Relaxed structures from a DFT study of the gas-phase ligand exchange SiH2I2 + Al(C2H5)3 → SiHI2CH2CH3 + AlH(C2H5)2

They can include metastable forms and fragments. Learned potentials proposed many of the starting structures.

A free molecule (2 C, 6 H, 2 I and 1 Si atoms, singlet), relaxed in ωB97X-D3(BJ):
11
pbc="F F F"
C -0.346 -1.351 0.329
H -0.175 -1.722 -0.694
H 0.576 -1.527 0.905
H -1.146 -1.958 0.778
C -0.716 0.135 0.322
H -1.647 0.308 -0.245
H -0.896 0.502 1.347
Si 0.571 1.251 -0.422
H 0.169 2.672 -0.405
I 0.967 0.629 -2.726
I 2.643 1.06 0.812

The products' complex (1 Al, 6 C, 17 H, 2 I and 1 Si atoms, singlet), relaxed in ωB97X-D3(BJ):
27
pbc="F F F"
I 0.893 -1.32 1.207
Si -1.175 -2.398 0.44
H -2.258 -1.91 1.308
H -1.746 0.511 0.395
I -0.875 -4.76 0.869
Al -0.264 1.137 0.388
C 0.633 1.335 -1.352
H 0.169 2.196 -1.872
H 0.42 0.465 -1.999
C 2.149 1.555 -1.247
H 2.387 2.446 -0.641
H 2.649 0.7 -0.759
H 2.635 1.691 -2.229
C -1.384 -2.109 -1.38
H -1.567 -1.031 -1.515
H -2.319 -2.627 -1.657
C -0.214 -2.59 -2.24
H -0.41 -2.405 -3.307
H 0.717 -2.064 -1.977
H -0.036 -3.67 -2.112
C 0.278 2.238 1.921
H 0.048 3.293 1.675
H 1.379 2.207 2.023
C -0.39 1.859 3.25
H -1.488 1.925 3.182
H -0.155 0.819 3.539
H -0.075 2.504 4.089

The reactants' complex (1 Al, 6 C, 17 H, 2 I and 1 Si atoms, singlet), relaxed in ωB97X-D3(BJ):
27
pbc="F F F"
I -2.757 -1.667 3.347
Si -2.722 -1.356 0.97
H -4.081 -1.539 0.425
H -1.733 -2.25 0.345
I -2.052 0.926 0.456
Al 0.65 -0.011 -0.011
C 0.363 -1.219 -1.549
H 1.322 -1.179 -2.105
H 0.29 -2.265 -1.196
C -0.781 -0.922 -2.529
H -0.758 -1.57 -3.422
H -0.758 0.122 -2.883
H -1.77 -1.068 -2.06
C 0.942 -0.814 1.764
H 1.93 -1.314 1.716
H 0.233 -1.642 1.947
C 0.923 0.168 2.943
H -0.057 0.665 3.042
H 1.135 -0.317 3.912
H 1.669 0.97 2.811
C 1.339 1.803 -0.349
H 1.092 2.462 0.504
H 2.445 1.738 -0.339
C 0.881 2.446 -1.667
H 1.308 3.451 -1.829
H 1.164 1.829 -2.536
H -0.217 2.556 -1.708
